Relaxed structures from a DFT study of an adatom of Pt on free-standing monolayer 1T-PtSe2

They can include metastable forms and reference structures, such as a clean host or a free molecule. Learned potentials proposed many of the starting structures, and made any amorphous part.

A slab (Pt26Se50, charge +2), relaxed in HSE06:
76
Lattice="18.4601 0 0 -9.23 15.9869 0 0 0 19" pbc="T T F"
Se 9.225 1.058 7.633
Se 7.375 4.263 7.633
Se 11.098 4.276 7.619
Se 5.527 7.45 7.645
Se 1.831 13.851 7.645
Se 5.445 1.012 7.748
Se 12.981 1.048 7.667
Se 16.683 1.068 7.698
Se 0.033 4.236 7.736
Se 3.653 4.228 7.724
Se 14.806 4.269 7.661
Se 1.838 7.449 7.695
Se -1.836 7.466 7.698
Se 9.245 7.52 7.666
Se 12.946 7.49 7.661
Se 3.674 10.647 7.661
Se -3.699 10.7 7.736
Se -0.014 10.657 7.695
Se 7.38 10.675 7.66
Se 11.112 10.716 7.698
Se -1.896 13.84 7.724
Se 5.551 13.843 7.66
Se 9.195 13.835 7.764
Se 1.834 0.97 7.942
Se -5.627 13.893 7.942
Pt 11.093 0.009 8.933
Pt 9.243 3.205 8.92
Pt 12.933 3.199 8.933
Pt 7.4 6.405 8.934
Pt 11.083 6.404 8.934
Pt 7.394 0.004 8.992
Pt 14.795 0.01 8.952
Pt -1.836 3.193 9.002
Pt 5.547 3.203 8.992
Pt -3.685 6.399 8.981
Pt 0.003 6.392 9.009
Pt 3.692 6.387 8.984
Pt -5.537 9.603 9.002
Pt -1.847 9.596 9.009
Pt 1.84 9.589 8.985
Pt 5.527 9.579 8.952
Pt 9.252 9.61 8.952
Pt 7.315 12.75 9.032
Pt -0.006 12.793 8.984
Pt 3.675 12.786 8.952
Pt 1.844 3.182 9.094
Pt 10.997 12.711 9.111
Pt -3.706 12.795 9.094
Pt 9.122 15.958 9.111
Pt 3.716 0.014 9.283
Se 11.081 2.145 10.236
Se 9.244 5.326 10.236
Se 12.903 5.318 10.238
Se 7.407 8.547 10.245
Se 3.722 14.93 10.245
Se 14.762 2.12 10.275
Se 7.426 2.156 10.26
Se -1.858 5.321 10.299
Se 1.855 5.349 10.325
Se 5.581 5.347 10.255
Se -3.705 8.519 10.299
Se 0 8.526 10.301
Se 3.701 8.522 10.272
Se 11.063 8.527 10.276
Se -1.824 11.721 10.325
Se 1.846 11.733 10.272
Se 5.467 11.682 10.286
Se 0.037 14.949 10.255
Se -0.038 2.116 10.397
Se 3.753 2.241 10.42
Se -5.57 11.699 10.397
Se -3.566 14.919 10.42
Se 9.08 11.845 10.542
Se 7.414 14.73 10.542
Pt 9.878 14.229 11.008
Se -6.68 15.328 11.381

A slab (Pt26Se50), relaxed in HSE06:
76
Lattice="18.4601 0 0 -9.23 15.9869 0 0 0 19" pbc="T T F"
Se 9.224 1.085 7.625
Se 12.899 1.076 7.591
Se 16.578 1.076 7.614
Se 11.048 4.293 7.618
Se 14.776 4.259 7.615
Se 12.908 7.472 7.635
Se 1.858 13.845 7.647
Se 5.507 1.071 7.74
Se 0.036 4.232 7.731
Se 7.357 4.279 7.692
Se 1.862 7.445 7.709
Se -1.822 7.452 7.658
Se 5.539 7.468 7.719
Se 9.215 7.5 7.699
Se 0.019 10.646 7.678
Se -3.679 10.668 7.703
Se 3.712 10.651 7.696
Se -1.847 13.841 7.698
Se 5.579 13.84 7.698
Se 3.681 4.236 7.773
Se 7.409 10.696 7.759
Se 11.061 10.716 7.759
Se 1.871 1.003 7.912
Se -5.528 13.846 7.855
Se 9.315 13.92 7.927
Pt 11.075 0.007 8.923
Pt 14.733 0.016 8.934
Pt 9.228 3.208 8.949
Pt 12.903 3.21 8.899
Pt 14.765 6.39 8.928
Pt 7.415 0.002 8.975
Pt 5.546 3.198 9.046
Pt 16.571 3.206 8.966
Pt 0.007 6.385 8.999
Pt 3.701 6.395 9.03
Pt 7.386 6.405 9.008
Pt 11.071 6.406 8.956
Pt -5.524 9.579 8.986
Pt -1.826 9.577 8.978
Pt 1.861 9.587 8.994
Pt 5.549 9.603 9.022
Pt 0.023 12.782 8.973
Pt 3.703 12.792 8.976
Pt 18.33 0.115 9.085
Pt 1.865 3.193 9.108
Pt 9.235 9.609 9.051
Pt -3.647 12.766 9.062
Pt 7.4 12.816 9.083
Pt -7.334 12.768 9.197
Pt -5.459 15.946 9.185
Se 11.084 2.141 10.217
Se 14.714 2.146 10.23
Se 12.92 5.323 10.227
Se 3.677 14.942 10.246
Se 7.426 2.128 10.288
Se -1.875 5.329 10.264
Se 5.556 5.34 10.334
Se 9.246 5.328 10.275
Se 1.846 5.362 10.347
Se -3.679 8.492 10.257
Se 0.009 8.519 10.289
Se 3.699 8.535 10.314
Se 7.387 8.526 10.331
Se 11.099 8.509 10.3
Se -1.782 11.689 10.307
Se 1.863 11.728 10.279
Se 5.521 11.735 10.322
Se 0.037 14.925 10.256
Se 7.286 14.98 10.34
Se 3.725 2.138 10.416
Se -0.038 2.207 10.403
Se -5.452 11.623 10.383
Se 9.22 11.713 10.419
Se -3.543 14.903 10.371
Se -6.723 14.561 10.869
Pt 0.94 0.137 11.409

A slab (Pt26Se50), relaxed in HSE06:
76
Lattice="18.4601 0 0 -9.23 15.9869 0 0 0 19" pbc="T T F"
Se 9.207 1.082 7.631
Se 12.922 1.072 7.611
Se 16.582 1.101 7.613
Se 11.031 4.282 7.614
Se 14.742 4.286 7.589
Se -1.836 7.464 7.644
Se 12.897 7.465 7.62
Se 0.027 4.244 7.697
Se 7.336 4.266 7.695
Se 1.856 7.456 7.693
Se 5.525 7.466 7.715
Se 9.197 7.486 7.687
Se -3.686 10.675 7.692
Se 0.014 10.657 7.674
Se 3.707 10.662 7.705
Se 11.05 10.692 7.735
Se -1.855 13.85 7.697
Se 1.86 13.849 7.654
Se 5.576 13.85 7.729
Se 5.474 1.06 7.755
Se 3.664 4.232 7.758
Se 7.395 10.693 7.769
Se -5.531 13.862 7.849
Se 1.826 0.971 7.926
Se 9.29 13.876 7.909
Pt 11.071 0.015 8.924
Pt 12.895 3.217 8.897
Pt 16.576 3.228 8.933
Pt 11.059 6.401 8.944
Pt 14.755 6.401 8.919
Pt 7.396 0.005 8.982
Pt 14.731 0.042 8.964
Pt 5.519 3.194 9.048
Pt 9.212 3.206 8.952
Pt -0.003 6.393 8.974
Pt 3.682 6.391 9.019
Pt 7.37 6.398 9.004
Pt -1.834 9.585 8.968
Pt 1.851 9.592 8.99
Pt 5.536 9.594 9.026
Pt 9.227 9.595 9.04
Pt 12.931 9.574 8.97
Pt 0.016 12.79 8.973
Pt 3.697 12.798 8.995
Pt 18.29 0.065 9.085
Pt 1.824 3.181 9.084
Pt -3.655 12.772 9.056
Pt 7.391 12.786 9.106
Pt -7.315 12.751 9.179
Pt -5.5 15.964 9.194
Se 11.073 2.146 10.223
Se 14.721 2.181 10.228
Se -1.879 5.342 10.244
Se 12.911 5.328 10.214
Se 7.404 2.13 10.296
Se -0.106 2.195 10.341
Se 1.822 5.349 10.321
Se 5.534 5.337 10.328
Se 9.233 5.326 10.27
Se -3.683 8.502 10.252
Se -0.002 8.52 10.276
Se 3.683 8.526 10.31
Se 7.378 8.515 10.329
Se 11.094 8.503 10.283
Se -1.79 11.695 10.302
Se 1.85 11.73 10.284
Se 5.503 11.717 10.343
Se 0.029 14.936 10.253
Se 3.669 14.956 10.261
Se 3.691 2.155 10.417
Se -5.452 11.613 10.365
Se 9.236 11.701 10.411
Se -3.567 14.906 10.378
Se 7.293 14.929 10.4
Se -6.748 14.537 10.864
Pt 9.579 15.115 11.411

A slab (Pt26Se50, charge -1, net moment 1 μB), relaxed in HSE06:
76
Lattice="18.4601 0 0 -9.23 15.9869 0 0 0 19" pbc="T T F"
Se 12.917 1.06 7.639
Se 14.658 4.329 7.552
Se 16.609 1.03 7.689
Se 9.236 1.085 7.683
Se 11.03 4.293 7.661
Se -1.801 7.433 7.694
Se 12.899 7.469 7.665
Se 0.044 10.632 7.728
Se 1.882 13.831 7.706
Se 5.51 1.068 7.834
Se 0.099 4.187 7.815
Se 7.366 4.281 7.768
Se 1.892 7.432 7.778
Se 5.554 7.467 7.807
Se 9.212 7.507 7.773
Se 3.737 10.642 7.773
Se -3.669 10.659 7.753
Se 11.058 10.722 7.83
Se -1.833 13.833 7.756
Se 5.608 13.822 7.787
Se 3.7 4.228 7.869
Se 7.427 10.71 7.86
Se -5.518 13.837 7.948
Se 1.877 1.001 8.059
Se 9.341 13.959 8.079
Pt 12.905 3.21 8.919
Pt 16.585 3.176 8.945
Pt 14.765 6.386 8.943
Pt 11.091 -0.001 8.974
Pt 14.747 0.008 9.001
Pt 9.236 3.201 9.015
Pt 0.022 6.361 9.047
Pt 11.077 6.402 9.004
Pt -5.511 9.572 9.037
Pt -1.809 9.559 9.016
Pt 0.041 12.769 9.025
Pt -1.798 15.977 9.043
Pt 5.564 3.188 9.144
Pt 3.716 6.39 9.119
Pt 7.397 6.402 9.093
Pt 1.876 9.575 9.058
Pt 5.566 9.603 9.111
Pt 9.249 9.61 9.138
Pt -3.626 12.75 9.125
Pt 3.72 12.785 9.051
Pt 18.341 0.162 9.247
Pt 1.897 3.183 9.244
Pt 7.421 12.829 9.196
Pt -7.308 12.753 9.299
Pt -5.434 15.922 9.296
Se 14.728 2.167 10.229
Se 12.934 5.316 10.247
Se 11.103 2.129 10.269
Se -1.884 5.288 10.252
Se 9.265 5.318 10.342
Se -3.657 8.477 10.298
Se 0.014 8.502 10.334
Se 1.871 11.718 10.343
Se 0.057 14.911 10.311
Se 3.679 14.939 10.312
Se 7.449 2.106 10.37
Se 5.573 5.333 10.425
Se 1.853 5.372 10.432
Se 3.709 8.535 10.395
Se 7.403 8.522 10.421
Se 11.124 8.499 10.359
Se -1.758 11.666 10.356
Se 5.53 11.735 10.412
Se -3.509 14.876 10.447
Se 3.763 2.114 10.539
Se -5.418 11.604 10.456
Se 9.244 11.706 10.521
Se 7.279 14.999 10.456
Se 0.06 2.231 10.669
Se -6.626 14.474 11.017
Pt 1.181 0.241 11.448

A slab (Pt26Se50, charge -1, net moment 1 μB), relaxed in HSE06:
76
Lattice="18.4601 0 0 -9.23 15.9869 0 0 0 19" pbc="T T F"
Se 12.793 1.148 7.552
Se 14.752 4.291 7.638
Se 9.193 1.101 7.664
Se 16.624 1.11 7.688
Se 11.009 4.308 7.66
Se -1.825 7.462 7.705
Se 12.89 7.467 7.682
Se 0.026 10.654 7.727
Se 1.875 13.851 7.693
Se 5.455 1.07 7.831
Se 0.046 4.24 7.787
Se 7.316 4.276 7.772
Se 1.864 7.451 7.773
Se 5.522 7.464 7.807
Se 9.188 7.487 7.767
Se -3.684 10.678 7.755
Se 3.722 10.653 7.778
Se 11.042 10.703 7.834
Se 5.636 13.828 7.814
Se -1.854 13.856 7.753
Se 3.651 4.22 7.86
Se 7.401 10.689 7.868
Se -5.531 13.868 7.949
Se 1.794 0.939 8.079
Se 9.283 13.882 8.059
Pt 11.065 0.027 8.943
Pt 14.755 0.056 8.945
Pt 12.884 3.226 8.918
Pt 7.397 0.008 9.037
Pt 9.207 3.213 9.003
Pt 16.579 3.232 9
Pt 11.058 6.408 9.014
Pt 14.758 6.403 8.973
Pt -5.523 9.576 9.042
Pt -1.826 9.587 9.025
Pt 0.029 12.795 9.016
Pt 3.714 12.808 9.046
Pt 5.514 3.193 9.138
Pt 0 6.394 9.051
Pt 3.679 6.386 9.111
Pt 7.367 6.4 9.092
Pt 1.858 9.596 9.058
Pt 5.537 9.594 9.119
Pt 9.233 9.594 9.143
Pt -3.642 12.773 9.125
Pt 18.242 0.044 9.246
Pt 1.812 3.166 9.196
Pt 7.405 12.773 9.243
Pt -7.294 12.752 9.297
Pt -5.487 15.96 9.3
Se 11.075 2.149 10.246
Se 14.7 2.17 10.229
Se 9.239 5.325 10.341
Se 12.92 5.327 10.267
Se -1.886 5.352 10.311
Se -3.673 8.503 10.31
Se -0.001 8.528 10.342
Se 1.856 11.744 10.334
Se 0.043 14.936 10.297
Se 3.69 14.995 10.251
Se 7.414 2.124 10.358
Se 5.533 5.335 10.42
Se 1.814 5.351 10.412
Se 3.675 8.528 10.394
Se 7.38 8.514 10.424
Se 11.113 8.503 10.369
Se -5.426 11.608 10.447
Se -1.77 11.697 10.355
Se 5.486 11.717 10.432
Se 3.696 2.15 10.522
Se -0.138 2.205 10.455
Se 9.262 11.69 10.539
Se -3.546 14.897 10.456
Se 7.31 14.84 10.668
Se -6.636 14.509 11.017
Pt 9.593 14.866 11.448

A slab (Pt26Se50), relaxed in HSE06:
76
Lattice="18.4601 0 0 -9.23 15.9869 0 0 0 19" pbc="T T F"
Se 9.264 1.081 7.594
Se 7.386 4.251 7.613
Se 11.103 4.275 7.629
Se 5.51 7.433 7.631
Se 9.249 7.454 7.626
Se 3.661 10.648 7.647
Se 7.371 10.629 7.637
Se 1.828 13.848 7.638
Se 5.484 1.052 7.704
Se 12.993 1.06 7.663
Se 16.625 1.106 7.665
Se 0.024 4.239 7.745
Se 3.65 4.227 7.726
Se 14.788 4.292 7.681
Se 1.821 7.448 7.69
Se -1.858 7.476 7.72
Se 12.931 7.496 7.7
Se -0.036 10.654 7.7
Se -1.905 13.828 7.728
Se 5.538 13.86 7.654
Se -3.734 10.708 7.795
Se 11.085 10.749 7.786
Se 9.227 13.847 7.78
Se 1.869 0.971 7.96
Se -5.63 13.911 8.003
Pt 11.099 0.008 8.92
Pt 9.244 3.202 8.916
Pt 7.382 6.384 8.917
Pt 5.513 9.566 8.934
Pt 3.676 12.785 8.943
Pt 7.416 0.01 8.951
Pt 14.787 0.013 8.969
Pt -1.848 3.205 9.01
Pt 5.548 3.21 8.978
Pt 12.932 3.203 8.95
Pt -3.698 6.41 9.013
Pt -0.007 6.394 9.016
Pt 3.679 6.384 8.979
Pt 11.077 6.4 8.96
Pt -1.863 9.602 9.034
Pt 1.829 9.589 8.977
Pt 9.208 9.571 8.969
Pt 7.335 12.734 8.977
Pt -0.01 12.793 8.983
Pt 18.343 0.003 9.05
Pt 1.848 3.18 9.102
Pt 12.897 9.624 9.072
Pt -3.712 12.805 9.137
Pt 10.965 12.774 9.209
Pt 3.788 0.037 9.278
Se 7.423 2.147 10.236
Se 11.079 2.134 10.23
Se 9.22 5.323 10.229
Se 7.36 8.497 10.229
Se 3.701 14.92 10.246
Se 0.041 14.952 10.236
Se 14.759 2.131 10.288
Se -1.858 5.331 10.319
Se 5.559 5.345 10.255
Se 12.903 5.316 10.271
Se 1.845 5.355 10.328
Se -3.71 8.528 10.339
Se -0.002 8.529 10.306
Se 3.685 8.522 10.262
Se 11.032 8.504 10.303
Se -1.812 11.725 10.348
Se 1.847 11.73 10.264
Se 5.485 11.68 10.251
Se -0.049 2.12 10.377
Se 3.767 2.242 10.417
Se 9.097 11.643 10.355
Se 7.381 14.756 10.415
Se -3.522 14.954 10.402
Se -5.583 11.731 10.454
Pt 9.92 14.528 10.982
Se -6.353 15.02 11.406

A slab (Pt26Se50, charge -2), relaxed in HSE06:
76
Lattice="18.4601 0 0 -9.23 15.9869 0 0 0 19" pbc="T T F"
Se 14.35 4.499 7.407
Se 12.903 1.062 7.699
Se 10.97 4.306 7.726
Se -1.817 7.433 7.741
Se 12.849 7.494 7.718
Se 16.634 1.012 7.795
Se 9.21 1.098 7.772
Se 0.036 10.635 7.798
Se -3.699 10.668 7.837
Se -1.853 13.839 7.842
Se 1.873 13.831 7.783
Se 0.126 4.161 7.916
Se 7.336 4.291 7.881
Se 1.892 7.434 7.869
Se 5.532 7.474 7.926
Se 9.166 7.528 7.873
Se 3.727 10.645 7.874
Se 11.025 10.741 7.944
Se 5.605 13.817 7.894
Se 5.484 1.075 7.964
Se 3.684 4.226 7.999
Se 7.407 10.725 7.986
Se -5.541 13.841 8.078
Se 1.861 0.998 8.221
Se 9.333 13.97 8.231
Pt 12.862 3.232 8.941
Pt 11.077 0.006 9.044
Pt 16.623 3.152 8.992
Pt 14.719 6.401 8.957
Pt 14.738 0.023 9.076
Pt 9.209 3.206 9.115
Pt -0.002 6.354 9.107
Pt 11.046 6.412 9.07
Pt -1.828 9.557 9.075
Pt 1.857 9.578 9.145
Pt 12.925 9.581 9.125
Pt 0.027 12.771 9.101
Pt 3.704 12.793 9.145
Pt -1.812 15.978 9.144
Pt 3.693 6.393 9.236
Pt 7.372 6.409 9.208
Pt 5.544 9.611 9.227
Pt -3.637 12.748 9.224
Pt 5.548 3.189 9.276
Pt 9.226 9.62 9.254
Pt 7.404 12.842 9.329
Pt 18.336 0.174 9.421
Pt 1.889 3.18 9.393
Pt -7.316 12.75 9.437
Pt -5.442 15.917 9.439
Se 14.723 2.223 10.218
Se -1.938 5.263 10.234
Se 11.095 2.126 10.348
Se 12.915 5.323 10.271
Se 9.252 5.323 10.435
Se -3.664 8.472 10.364
Se -0.017 8.499 10.398
Se 11.113 8.498 10.446
Se -1.764 11.657 10.431
Se 1.847 11.724 10.428
Se 0.051 14.91 10.39
Se 3.659 14.957 10.389
Se 7.429 2.091 10.496
Se 5.553 5.338 10.549
Se 1.813 5.388 10.536
Se 3.678 8.544 10.502
Se 7.381 8.529 10.54
Se 5.5 11.745 10.526
Se -5.413 11.606 10.576
Se -3.506 14.865 10.562
Se 7.24 15.02 10.577
Se 3.759 2.107 10.691
Se 9.228 11.708 10.653
Se 0.093 2.215 10.875
Se -6.597 14.444 11.175
Pt 1.264 0.269 11.593

A slab (Pt26Se50, charge +2), relaxed in rev-vdW-DF2:
76
Lattice="18.5935 0 0 -9.2967 16.1024 0 0 0 19" pbc="T T F"
Se 9.284 1.066 7.599
Se 13.057 1.063 7.626
Se 7.423 4.285 7.6
Se 11.179 4.308 7.59
Se 14.91 4.303 7.636
Se 5.56 7.492 7.611
Se 13.039 7.544 7.638
Se 9.308 7.554 7.626
Se 3.688 10.717 7.623
Se 7.421 10.737 7.614
Se 5.573 13.941 7.615
Se 1.834 13.951 7.611
Se 5.485 1.02 7.712
Se 16.782 1.077 7.656
Se 0.027 4.26 7.705
Se 3.674 4.25 7.695
Se -1.855 7.518 7.672
Se 1.843 7.496 7.663
Se -0.024 10.73 7.663
Se -3.735 10.775 7.706
Se 11.183 10.777 7.659
Se -1.917 13.938 7.693
Se 9.245 13.925 7.705
Se 1.851 0.966 7.913
Se -5.673 14.001 7.911
Pt 11.168 0.009 8.923
Pt 14.892 0.002 8.937
Pt 9.312 3.229 8.908
Pt 13.027 3.22 8.928
Pt 7.45 6.445 8.924
Pt 11.161 6.452 8.929
Pt 5.556 9.64 8.935
Pt 9.305 9.674 8.937
Pt 3.691 12.874 8.936
Pt 7.443 0.005 8.984
Pt 5.584 3.221 8.986
Pt 16.74 3.206 8.997
Pt -3.715 6.444 8.982
Pt -0.003 6.431 9.003
Pt 3.712 6.425 8.976
Pt -5.588 9.676 9
Pt -1.869 9.664 9.004
Pt 1.844 9.652 8.975
Pt 7.351 12.83 8.999
Pt -0.015 12.884 8.976
Pt 1.851 3.192 9.086
Pt 11.063 12.808 9.08
Pt -3.745 12.889 9.086
Pt 9.181 16.058 9.079
Pt 3.739 0.01 9.283
Se 14.866 2.127 10.294
Se 7.481 2.171 10.275
Se 11.16 2.158 10.252
Se -1.874 5.352 10.321
Se 1.861 5.377 10.34
Se 5.613 5.381 10.275
Se 9.307 5.366 10.252
Se 12.995 5.356 10.263
Se -3.739 8.584 10.322
Se -0.008 8.583 10.317
Se 3.718 8.577 10.283
Se 7.443 8.602 10.258
Se 11.133 8.591 10.295
Se -1.848 11.806 10.341
Se 1.851 11.813 10.284
Se 5.497 11.76 10.291
Se 3.737 15.027 10.258
Se 0.032 15.053 10.273
Se -0.039 2.107 10.411
Se 3.776 2.264 10.443
Se -5.63 11.799 10.413
Se -3.584 15.02 10.441
Se 9.14 11.879 10.499
Se 7.42 14.852 10.503
Pt 9.966 14.344 10.957
Se -6.708 15.445 11.41

A slab (Pt26Se50, charge +1, net moment 1 μB), relaxed in r2SCAN+rVV10:
76
Lattice="18.4222 0 0 -9.2111 15.9541 0 0 0 19" pbc="T T F"
Se 9.208 1.064 7.578
Se 12.935 1.064 7.609
Se 7.367 4.252 7.579
Se 11.079 4.269 7.586
Se 5.506 7.43 7.606
Se 9.231 7.48 7.611
Se 3.659 10.621 7.621
Se 7.361 10.631 7.615
Se 1.819 13.816 7.605
Se 5.518 13.822 7.615
Se 5.455 1.023 7.695
Se 16.624 1.069 7.677
Se 0.029 4.217 7.724
Se 3.642 4.221 7.693
Se 14.776 4.262 7.65
Se -1.839 7.447 7.68
Se 1.824 7.428 7.664
Se 12.921 7.475 7.651
Se -0.023 10.629 7.664
Se -3.703 10.68 7.724
Se 11.079 10.671 7.679
Se -1.892 13.807 7.692
Se 9.194 13.817 7.707
Se 1.86 0.969 7.93
Se -5.599 13.89 7.929
Pt 11.06 0.006 8.907
Pt 14.735 0.005 8.947
Pt 9.224 3.198 8.899
Pt 12.904 3.193 8.93
Pt 7.378 6.384 8.909
Pt 11.059 6.388 8.931
Pt 5.511 9.555 8.933
Pt 9.213 9.568 8.95
Pt 3.662 12.758 8.933
Pt 7.389 0.007 8.964
Pt -1.835 3.177 9.016
Pt 5.543 3.205 8.965
Pt -3.68 6.384 8.992
Pt -0.001 6.374 9.009
Pt 3.68 6.374 8.974
Pt -5.535 9.585 9.016
Pt -1.85 9.575 9.009
Pt 1.831 9.566 8.972
Pt 7.309 12.729 8.968
Pt -0.009 12.763 8.973
Pt 1.846 3.174 9.099
Pt 10.981 12.704 9.084
Pt -3.696 12.775 9.099
Pt 9.121 15.921 9.084
Pt 3.751 0.038 9.285
Se 11.053 2.132 10.235
Se 9.215 5.315 10.235
Se 7.367 8.5 10.25
Se 3.676 14.894 10.248
Se 14.715 2.115 10.298
Se 7.411 2.151 10.255
Se -1.853 5.309 10.331
Se 1.849 5.343 10.346
Se 5.565 5.336 10.261
Se 12.876 5.306 10.27
Se -3.697 8.504 10.33
Se -0.002 8.508 10.316
Se 3.688 8.506 10.28
Se 11.032 8.495 10.299
Se -1.817 11.694 10.345
Se 1.842 11.704 10.28
Se 5.473 11.669 10.271
Se 0.035 14.915 10.26
Se -0.03 2.097 10.415
Se 3.771 2.262 10.435
Se -5.567 11.689 10.415
Se 9.088 11.706 10.411
Se 7.31 14.781 10.411
Se -3.523 14.898 10.434
Pt 9.937 14.248 10.921
Se -6.584 15.333 11.422

A slab (Pt26Se50, charge +1, net moment 1 μB), relaxed in rev-vdW-DF2:
76
Lattice="18.5935 0 0 -9.2967 16.1024 0 0 0 19" pbc="T T F"
Se 9.292 1.072 7.569
Se 13.052 1.075 7.599
Se 7.434 4.29 7.569
Se 11.181 4.308 7.576
Se 14.912 4.302 7.641
Se 5.556 7.498 7.596
Se 9.316 7.544 7.599
Se 13.04 7.544 7.641
Se 3.692 10.719 7.61
Se 7.429 10.727 7.602
Se 1.835 13.945 7.595
Se 5.568 13.952 7.601
Se 5.508 1.033 7.683
Se 16.777 1.077 7.667
Se 0.028 4.256 7.714
Se 3.675 4.26 7.684
Se -1.857 7.516 7.671
Se 1.841 7.497 7.654
Se -0.025 10.728 7.654
Se -3.738 10.778 7.715
Se 11.18 10.772 7.67
Se -1.911 13.935 7.683
Se 9.28 13.945 7.696
Se 1.877 0.978 7.917
Se -5.652 14.018 7.918
Pt 11.163 0.006 8.899
Pt 14.873 0.003 8.938
Pt 9.309 3.227 8.889
Pt 13.024 3.222 8.921
Pt 7.446 6.443 8.899
Pt 11.161 6.447 8.922
Pt 5.561 9.644 8.922
Pt 9.298 9.658 8.94
Pt 3.696 12.876 8.922
Pt 7.455 0.007 8.956
Pt 5.593 3.232 8.957
Pt 16.741 3.205 9.007
Pt -3.715 6.444 8.985
Pt -0.002 6.432 9.001
Pt 3.713 6.432 8.965
Pt -1.868 9.664 9.001
Pt 1.847 9.654 8.963
Pt 13.005 9.676 9.009
Pt 7.377 12.847 8.954
Pt -0.011 12.882 8.965
Pt 1.861 3.202 9.091
Pt 11.08 12.825 9.078
Pt -3.734 12.893 9.091
Pt 9.208 16.066 9.075
Pt 3.784 0.037 9.273
Se 7.478 2.17 10.248
Se 11.154 2.152 10.228
Se 9.3 5.363 10.228
Se 7.435 8.58 10.241
Se 3.712 15.03 10.24
Se 14.853 2.133 10.291
Se -1.871 5.357 10.323
Se 1.866 5.39 10.339
Se 5.615 5.384 10.254
Se 12.995 5.355 10.263
Se -3.733 8.584 10.324
Se -0.002 8.586 10.309
Se 3.721 8.585 10.272
Se 11.133 8.575 10.292
Se -1.836 11.803 10.339
Se 1.858 11.813 10.272
Se 5.525 11.777 10.261
Se 0.033 15.053 10.254
Se -0.03 2.115 10.407
Se 3.801 2.279 10.429
Se -5.621 11.8 10.409
Se 9.171 11.818 10.4
Se 7.385 14.913 10.401
Se -3.562 15.034 10.429
Pt 10.034 14.386 10.93
Se -6.637 15.483 11.431

A slab (Pt26Se50), relaxed in rev-vdW-DF2:
76
Lattice="18.5935 0 0 -9.2967 16.1024 0 0 0 19" pbc="T T F"
Se 9.271 1.087 7.622
Se 13.014 1.082 7.591
Se 16.708 1.109 7.596
Se 11.11 4.313 7.605
Se 14.851 4.317 7.575
Se -1.848 7.516 7.635
Se 12.991 7.519 7.614
Se 1.876 13.946 7.641
Se 5.517 1.066 7.744
Se 0.031 4.273 7.683
Se 3.695 4.261 7.746
Se 7.393 4.296 7.688
Se 1.872 7.507 7.684
Se 5.569 7.517 7.709
Se 9.266 7.536 7.681
Se -3.711 10.75 7.684
Se 0.016 10.732 7.665
Se 3.737 10.735 7.696
Se 11.13 10.768 7.729
Se -1.867 13.948 7.689
Se 5.622 13.945 7.712
Se 7.453 10.761 7.76
Se -5.571 13.961 7.844
Se 1.842 0.974 7.907
Se 9.359 13.968 7.888
Pt 11.156 0.014 8.932
Pt 12.992 3.237 8.905
Pt 16.7 3.247 8.94
Pt 14.865 6.445 8.933
Pt 7.45 0.003 8.996
Pt 14.845 0.042 8.964
Pt 9.281 3.227 8.967
Pt -0.001 6.436 8.987
Pt 3.711 6.433 9.034
Pt 7.426 6.442 9.022
Pt 11.142 6.446 8.962
Pt 13.025 9.642 8.986
Pt -1.845 9.652 8.983
Pt 1.867 9.659 9.004
Pt 5.579 9.66 9.042
Pt 0.019 12.881 8.986
Pt 3.728 12.889 9.005
Pt 18.421 0.061 9.073
Pt 1.84 3.198 9.091
Pt 5.561 3.214 9.062
Pt 9.297 9.663 9.06
Pt -3.68 12.862 9.072
Pt 7.448 12.873 9.114
Pt -7.371 12.846 9.197
Pt -5.544 16.081 9.207
Se 13.009 5.361 10.25
Se 7.459 2.144 10.334
Se 11.158 2.158 10.257
Se 14.833 2.192 10.259
Se -1.889 5.374 10.278
Se 9.302 5.362 10.31
Se -3.708 8.56 10.29
Se 0.001 8.578 10.313
Se 3.711 8.584 10.348
Se 11.176 8.562 10.325
Se -1.801 11.779 10.34
Se 1.868 11.815 10.32
Se 0.034 15.044 10.288
Se 3.704 15.064 10.29
Se -0.1 2.2 10.373
Se 1.837 5.38 10.354
Se 5.575 5.371 10.366
Se 7.434 8.575 10.371
Se -5.49 11.694 10.406
Se 5.547 11.801 10.378
Se -3.591 15.012 10.418
Se 7.344 15.021 10.443
Se 3.717 2.168 10.454
Se 9.304 11.792 10.455
Se -6.792 14.639 10.919
Pt 9.644 15.222 11.425
